Relaxed structures: P21/c Ba3P14(010) on Fm-3m CaO(100)

1 cell of Ba3P14(010) on 6 of CaO(100), with [100] along [011]; the film is strained by +3.8% and +1.7% in the plane and −2.1% along its normal. The learned potential PET-MAD placed the film on the substrate, for up to three pairs of terminations. DFT then relaxed up to 6 Å on each side of the interface, with the rest of the substrate held and the rest of the film rigid, and the same atoms of each slab alone.

The interface (9 Ba, 48 Ca, 48 O and 42 P atoms), relaxed in r2SCAN+rVV10:
147
Lattice="6.7783 0 0 0 10.1675 0 0 0 51.84" pbc="T T F"
Ca 1.696 1.692 6.513
Ca 5.085 1.692 6.513
O -0.001 3.386 6.544
O 3.389 3.386 6.544
Ca 1.696 5.081 6.513
Ca 5.085 5.081 6.513
O -0.001 6.775 6.544
O 3.389 6.775 6.544
Ca 1.696 8.47 6.513
Ca 5.085 8.47 6.513
O -0.001 10.165 6.544
O 3.389 10.165 6.544
O 1.694 1.694 8.889
O 5.083 1.694 8.889
Ca 0.001 3.388 8.879
Ca 3.39 3.388 8.879
O 1.694 5.084 8.889
O 5.083 5.084 8.889
Ca 0.001 6.777 8.879
Ca 3.39 6.777 8.879
O 1.694 8.473 8.889
O 5.083 8.473 8.889
Ca 0.001 10.166 8.879
Ca 3.39 10.166 8.879
O 0 0 11.271
O 3.389 0 11.271
Ca 1.695 1.695 11.271
Ca 5.084 1.695 11.271
O 0 3.389 11.271
O 3.389 3.389 11.271
Ca 1.695 5.084 11.271
Ca 5.084 5.084 11.271
O 0 6.778 11.271
O 3.389 6.778 11.271
Ca 1.695 8.473 11.271
Ca 5.084 8.473 11.271
Ca 0 0 13.668
Ca 3.389 0 13.668
O 1.695 1.695 13.668
O 5.084 1.695 13.668
Ca 0 3.389 13.668
Ca 3.389 3.389 13.668
O 1.695 5.084 13.668
O 5.084 5.084 13.668
Ca 0 6.778 13.668
Ca 3.389 6.778 13.668
O 1.695 8.473 13.668
O 5.084 8.473 13.668
O 0 0 16.064
O 3.389 0 16.064
Ca 1.695 1.695 16.064
Ca 5.084 1.695 16.064
O 0 3.389 16.064
O 3.389 3.389 16.064
Ca 1.695 5.084 16.064
Ca 5.084 5.084 16.064
O 0 6.778 16.064
O 3.389 6.778 16.064
Ca 1.695 8.473 16.064
Ca 5.084 8.473 16.064
Ca 0 0 18.461
Ca 3.389 0 18.461
O 1.695 1.695 18.461
O 5.084 1.695 18.461
Ca 0 3.389 18.461
Ca 3.389 3.389 18.461
O 1.695 5.084 18.461
O 5.084 5.084 18.461
Ca 0 6.778 18.461
Ca 3.389 6.778 18.461
O 1.695 8.473 18.461
O 5.084 8.473 18.461
Ca 1.699 1.68 20.838
Ca 5.088 1.68 20.842
O 0.006 10.16 20.849
O 3.392 10.159 20.845
O 3.397 3.403 20.851
O 6.776 3.397 20.858
Ca 1.69 5.086 20.856
Ca 5.091 5.083 20.863
O 3.394 6.761 20.866
O 6.777 6.765 20.876
Ca 1.698 8.472 20.853
Ca 5.087 8.474 20.852
O 1.731 1.697 23.126
O 5.064 1.698 23.14
Ca 0.018 3.362 23.211
Ca 3.381 3.366 23.175
O 1.697 5.079 23.217
Ca 3.387 6.788 23.212
O 1.706 8.458 23.178
O 5.076 8.458 23.16
Ca 0.025 10.141 23.236
Ca 3.394 10.165 23.244
O 5.084 5.067 23.302
Ca 0.002 6.796 23.259
P 6.375 1.615 25.714
P 4.744 0.295 26.337
P 5.86 8.591 26.622
P 0.947 1.3 27.373
Ba 5.209 3.895 27.456
P 0.582 9.343 27.976
P 4.387 1.007 28.42
P 0.998 4.948 29.105
Ba 3.716 8.137 29.071
P 6.408 0.834 29.182
P 3.018 4.9 29.835
P 6.734 6.64 30.122
P 6.481 4.502 30.916
Ba 2.271 1.697 30.986
P 1.419 7.555 31.417
P 2.638 5.778 31.825
P 4.506 9.466 31.931
P 1.105 4.388 32.566
P 6.024 0.701 32.673
P 4.799 2.488 33.102
Ba 5.675 6.803 33.501
P 3.103 9.558 33.569
P 3.366 1.507 34.393
P 6.405 9.942 34.63
Ba 0.297 2.968 35.43
P 4.386 9.937 35.377
P 3.003 6.155 35.509
P 0.979 6.158 36.234
P 4.033 4.414 36.47
P 4.292 6.522 37.315
Ba 1.711 9.283 37.37
P 2.589 3.437 37.751
P 1.359 5.216 38.186
P 6.272 1.533 38.295
P 2.879 6.608 38.938
P 4.751 0.135 39.038
P 5.977 8.519 39.473
Ba 5.107 4.226 39.82
P 0.886 1.433 39.963
P 0.658 9.463 40.759
P 4.345 1.026 41.014
P 6.356 0.986 41.75
P 0.902 5.027 41.83
Ba 3.695 7.999 41.779
P 2.977 4.994 42.424
P 6.738 6.687 43.032
Ba 2.115 2.158 43.27
P 6.527 4.585 43.786
P 1.547 7.55 44.173
P 2.742 5.743 44.5
P 1.227 4.375 45.318

The strained slab of P21/c Ba3P14(010) alone (9 Ba and 42 P atoms), relaxed in r2SCAN+rVV10:
51
Lattice="6.7783 0 0 0 10.1675 0 0 0 33.6" pbc="T T F"
P 6.168 1.535 6.9
P 4.671 0.171 7.731
P 5.883 8.561 8.094
P 0.879 1.38 8.434
Ba 5.277 3.769 8.896
P 0.671 9.474 9.247
P 4.417 0.964 9.807
P 6.489 0.98 10.425
Ba 3.674 8.124 10.423
P 1.013 4.99 10.48
P 3.03 4.914 11.205
P 6.75 6.683 11.497
P 6.497 4.54 12.288
Ba 2.3 1.711 12.36
P 1.431 7.583 12.803
P 2.657 5.802 13.19
P 4.525 9.491 13.296
P 1.124 4.413 13.931
P 6.043 0.725 14.039
P 4.818 2.513 14.467
Ba 5.694 6.827 14.866
P 3.123 9.582 14.934
P 3.385 1.532 15.758
P 6.424 9.966 15.996
P 4.405 9.961 16.743
Ba 0.316 2.992 16.796
P 3.022 6.18 16.875
P 0.998 6.182 17.6
P 4.052 4.439 17.835
P 4.311 6.547 18.68
Ba 1.73 9.307 18.735
P 2.608 3.462 19.116
P 1.378 5.241 19.551
P 6.291 1.558 19.66
P 2.898 6.633 20.304
P 4.77 0.16 20.403
P 5.997 8.543 20.839
Ba 5.126 4.25 21.185
P 0.905 1.457 21.328
P 0.677 9.488 22.124
P 4.364 1.051 22.379
P 6.375 1.01 23.115
Ba 3.714 8.024 23.144
P 0.921 5.051 23.195
P 2.997 5.018 23.789
P 6.757 6.712 24.397
Ba 2.134 2.183 24.635
P 6.546 4.61 25.151
P 1.566 7.574 25.539
P 2.761 5.767 25.866
P 1.246 4.4 26.683
